Relaxed surfaces of O23P6Sb2Te (R-3)

Miller indices refer to the conventional cell with roughly a = 4.8 Å, c = 58.9 Å. A slab's termination, or an adsorbate's site, needn't be the most stable one. Unless it was free, the lattice is the bulk crystal's, which may come from another functional.

A (0001) slab (23 O, 6 P, 2 Sb and 1 Te atoms), relaxed in r2SCAN+rVV10 with the first 17 atoms held:
32
Lattice="4.8371 0 0 -2.4186 4.1891 0 0 0 33.6559" pbc="T T F"
P 2.419 1.396 12.077
O 2.419 1.396 13.522
O 0 2.793 13.795
P 0 2.793 15.238
O 0.764 1.585 15.927
O -1.429 2.735 15.927
O 0.664 4.059 15.927
Sb 2.419 1.396 16.879
O 1.453 0.202 18.194
O 3.936 1.157 18.194
O 1.867 2.83 18.194
P 0 0 18.592
O 0 0 20.155
P 0 0 21.719
O 0.552 1.359 22.117
O -1.517 3.032 22.117
O 0.966 3.987 22.117
O 0 0 7.121
P 0 0 8.562
O 0.571 1.338 9.219
O -1.545 3.026 9.219
O 0.974 4.014 9.219
Te 0 2.793 10.333
O 1.829 0.076 11.416
O 3.857 1.546 11.416
O 1.57 2.568 11.416
Sb 0 2.793 23.43
O 1.77 0.118 24.41
O 3.85 1.474 24.41
O 1.636 2.598 24.41
P 2.419 1.396 25.106
O 2.419 1.396 26.546

A (0001) slab (46 O, 12 P, 4 Sb and 2 Te atoms), relaxed in r2SCAN+rVV10 with the first 36 atoms held:
64
Lattice="4.8371 0 0 -2.4186 4.1891 0 0 0 53.3045" pbc="T T F"
O 0.764 1.585 15.927
O -1.429 2.735 15.927
O 0.664 4.059 15.927
Sb 2.419 1.396 16.879
O 1.453 0.202 18.194
O 3.936 1.157 18.194
O 1.867 2.83 18.194
P 0 0 18.592
O 0 0 20.155
P 0 0 21.719
O 0.552 1.359 22.117
O -1.517 3.032 22.117
O 0.966 3.987 22.117
Sb 0 2.793 23.432
O 1.754 0.13 24.384
O 3.847 1.454 24.384
O 1.654 2.605 24.384
P 2.419 1.396 25.073
O 2.419 1.396 26.516
O 0 2.793 26.789
P 0 2.793 28.233
O 0.855 1.624 28.891
O -1.439 2.637 28.891
O 0.585 4.117 28.891
Te 2.419 1.396 29.98
O 1.439 0.156 31.068
O 3.982 1.169 31.068
O 1.834 2.865 31.068
P 0 0 31.726
O 0 0 33.171
O 2.419 1.396 33.444
P 2.419 1.396 34.886
O 3.183 0.188 35.575
O 0.99 1.338 35.575
O 3.083 2.662 35.575
Sb 0 0 36.527
O 0 0 7.123
P 0 0 8.565
O 0.571 1.339 9.221
O -1.545 3.025 9.221
O 0.974 4.014 9.221
Te 0 2.793 10.336
O 1.829 0.076 11.419
O 3.857 1.546 11.419
O 1.57 2.568 11.419
P 2.419 1.396 12.08
O 2.419 1.396 13.525
O 0 2.793 13.795
P 0 2.793 15.237
O -0.551 1.434 37.843
O 1.453 2.995 37.843
O -0.901 3.95 37.843
P 0 2.793 38.241
O 0 2.793 39.805
P 0 2.793 41.369
O 0.897 1.633 41.768
O -1.453 2.596 41.768
O 0.556 4.149 41.768
Sb 2.419 1.396 43.079
O 1.432 0.078 44.061
O 4.054 1.201 44.061
O 1.77 2.91 44.061
P 0 0 44.757
O 0 0 46.197
